Relaxed structures from a DFT study of the aqueous cleavage of the Si-N bond of Si(NHSiH3)2(OH)-NHSiH3 (a cluster model of silicon nitride) by H2PO4⁻; 3 further explicit waters

They can include metastable forms and fragments. Learned potentials proposed many of the starting structures.

The reactants' complex (21 H, 3 N, 8 O, 1 P and 4 Si atoms, charge -1, singlet), relaxed in B3LYP-D4 in a continuum of water:
37
pbc="F F F"
O -1.085 1.303 0.801
Si 0.512 0.93 0.651
N 0.744 -0.776 0.887
Si 1.954 -1.7 0.025
N 1.122 1.288 -0.907
Si 2.497 2.26 -1.289
N 1.367 1.81 1.844
Si 2.566 1.245 2.957
O -3.592 -2.3 -1.548
P -2.878 -1.453 -0.544
O -3.747 -1.448 0.794
O -1.511 -2.203 -0.162
O -2.545 -0.025 -0.936
O -2.61 0.011 2.71
O -0.81 0.176 -3.016
O -2.031 -2.272 -3.893
H -1.685 0.881 0.116
H 0.514 -1.138 1.817
H 3.287 -1.053 0.025
H 1.538 -1.907 -1.381
H 2.058 -3.016 0.703
H 0.574 0.949 -1.709
H 3.71 1.806 -0.563
H 2.737 2.15 -2.749
H 2.305 3.698 -0.957
H 1.1 2.789 1.956
H 2.001 0.348 4
H 3.16 2.429 3.624
H 3.632 0.485 2.258
H -3.341 -0.914 1.543
H -0.796 -1.623 0.211
H -1.991 0.539 2.151
H -2.037 -0.541 3.265
H -1.089 0.907 -3.587
H -1.47 0.16 -2.276
H -1.531 -1.449 -3.71
H -2.625 -2.349 -3.113

The products' complex (21 H, 3 N, 8 O, 1 P and 4 Si atoms, charge -1, singlet), relaxed in B3LYP-D4 in a continuum of water:
37
pbc="F F F"
O 1.576 1.785 1.194
Si 0.516 1.16 0.111
N 1.184 0.12 -1.066
Si 2.426 0.434 -2.225
N -0.249 2.475 -0.651
Si -1.06 2.434 -2.181
N -3.333 -1.069 -0.582
Si -2.566 -1.915 -1.914
O -0.594 0.245 0.936
P -0.615 -1.14 1.738
O -0.122 -0.899 3.143
O 0.118 -2.178 0.93
O -2.168 -1.454 1.804
O 2.818 -2.289 1.022
O -0.082 1.803 3.829
O 2.57 -0.154 2.784
H 2.038 1.12 1.777
H 0.906 -0.858 -0.955
H 2.704 1.89 -2.206
H 3.68 -0.301 -1.906
H 2.012 0.028 -3.593
H -0.353 3.334 -0.111
H -2.066 1.342 -2.246
H -0.113 2.223 -3.306
H -1.746 3.735 -2.365
H -2.632 -1.357 0.894
H -2.644 -3.365 -1.616
H -1.157 -1.475 -1.985
H -3.217 -1.661 -3.226
H -3.285 -0.048 -0.655
H 2.826 -0.879 2.166
H 3.151 -2.031 0.149
H 1.827 -2.269 0.937
H -0.157 0.838 3.642
H 0.442 2.131 3.08
H -4.316 -1.316 -0.438
H 1.679 -0.437 3.091

An intermediate (21 H, 3 N, 8 O, 1 P and 4 Si atoms, charge -1, singlet), relaxed in B3LYP-D4 in a continuum of water:
37
pbc="F F F"
O 0.756 -0.031 0.843
Si -0.564 -0.619 -0.007
N -0.629 -0.38 -1.745
Si -0.385 -1.443 -3.094
N -1.707 -1.665 0.759
Si -3.138 -1.151 1.579
N 0.704 -2.241 -0.267
Si 1.621 -2.672 1.227
O -1.589 0.79 0.307
P -1.385 2.277 0.794
O -2.669 2.838 1.316
O -1.013 3.113 -0.527
O -0.189 2.293 1.739
O 2.969 1.332 -0.188
O 2.143 3.534 1.283
O 0.968 2.047 -1.983
H 0.551 0.814 1.322
H -1.368 0.296 -1.95
H -1.122 -2.73 -2.972
H -0.846 -0.741 -4.315
H 1.055 -1.78 -3.233
H -1.574 -2.673 0.727
H -4.15 -0.505 0.703
H -3.761 -2.385 2.133
H -2.873 -0.237 2.718
H 1.396 -2.001 -0.987
H 2.87 -1.89 1.254
H 1.945 -4.116 1.116
H 0.778 -2.458 2.416
H 0.211 -3.065 -0.632
H -0.223 2.767 -1.038
H 2.303 0.69 0.145
H 2.817 2.124 0.38
H 2.541 3.697 2.151
H 1.254 3.13 1.476
H 0.536 1.164 -2.023
H 1.767 1.881 -1.428

An intermediate (21 H, 3 N, 8 O, 1 P and 4 Si atoms, charge -1, singlet), relaxed in B3LYP-D4 in a continuum of water:
37
pbc="F F F"
O 2.23 -2.486 -0.446
Si 0.955 -1.302 -0.348
N 1.616 -0.478 1.032
Si 2.87 -1.059 2.051
N 1.152 -0.633 -1.941
Si 0.365 0.699 -2.692
N -0.269 -2.55 -0.081
Si -1.838 -2.556 -0.827
O -0.632 -0.04 -0.274
P -1.359 0.964 0.613
O -2.037 0.22 1.833
O -0.282 1.886 1.339
O -2.393 1.779 -0.098
O -0.919 -2.02 2.594
O -1.743 4.032 -1.42
O 0.549 4.011 0.037
H 3.086 -2.135 -0.724
H -1.593 -2.654 2.881
H 2.594 -2.396 2.645
H 4.199 -1.157 1.385
H 3.012 -0.093 3.175
H 1.881 -1.074 -2.499
H 0.492 1.98 -1.957
H -1.071 0.504 -3.015
H 1.062 0.893 -3.999
H 0.154 -3.48 -0.091
H -2.241 -3.985 -0.945
H -1.867 -1.974 -2.192
H -2.876 -1.879 -0.015
H 1.18 0.392 1.33
H 0.059 2.683 0.818
H -0.647 -2.317 1.679
H -1.595 -0.629 2.161
H -2.384 4.713 -1.166
H -2.04 3.206 -0.955
H 0.585 4.768 0.641
H -0.253 4.165 -0.529

An intermediate (21 H, 3 N, 8 O, 1 P and 4 Si atoms, charge -1, singlet), relaxed in B3LYP-D4 in a continuum of water:
37
pbc="F F F"
O -0.812 2.023 0.215
Si 0.326 0.805 -0.247
N 1.154 1.935 -1.264
Si 0.579 3.511 -1.676
N 1.654 -0.641 -0.877
Si 1.314 -1.314 -2.503
N 0.8 0.47 1.413
Si 0.75 1.734 2.612
O -0.793 -0.289 -0.902
P -2.364 -0.455 -1.09
O -2.965 0.027 0.332
O -2.618 -1.928 -1.282
O -2.895 0.489 -2.12
O -1.364 -3.387 0.654
O -1.468 -1.125 2.275
O 1.362 -3.112 0.632
H -2.556 -0.442 1.109
H 2.035 1.679 -1.702
H 1.55 4.055 -2.668
H -0.757 3.512 -2.325
H 0.536 4.471 -0.544
H 1.596 -1.443 -0.218
H 2.606 -1.767 -3.076
H 0.413 -2.471 -2.356
H 0.74 -0.276 -3.379
H -0.642 -0.622 2.059
H -0.613 1.942 3.158
H 1.622 1.285 3.731
H 1.268 3.039 2.13
H -1.682 1.7 0.496
H 1.558 -0.194 1.568
H -1.802 -2.938 -0.114
H -1.458 -2.721 1.368
H 2.617 -0.297 -0.801
H -1.644 -0.97 3.215
H 1.574 -3.037 1.574
H 0.38 -3.249 0.606

A reactant or product on its own (11 H, 2 N, 5 O, 1 P and 3 Si atoms, singlet), relaxed in B3LYP-D4 in a continuum of water:
22
pbc="F F F"
O -2.551 0.489 -2.086
P -1.094 0.311 -2.028
O -0.397 0.93 -3.304
O -0.736 -1.231 -1.968
O -0.359 0.986 -0.825
Si -0.399 0.893 0.857
O -1.08 2.273 1.409
N 1.247 0.67 1.199
Si 2.55 0.456 0.07
N -1.401 -0.361 1.399
Si -1.043 -2.055 1.536
H 0.577 0.932 -3.306
H 0.208 -1.456 -1.877
H -0.69 3.123 1.155
H 1.508 0.629 2.186
H 2.242 -0.626 -0.899
H 2.829 1.689 -0.709
H 3.756 0.094 0.851
H -2.363 -0.094 1.621
H -2.092 -2.858 0.86
H 0.27 -2.303 0.902
H -0.982 -2.491 2.956
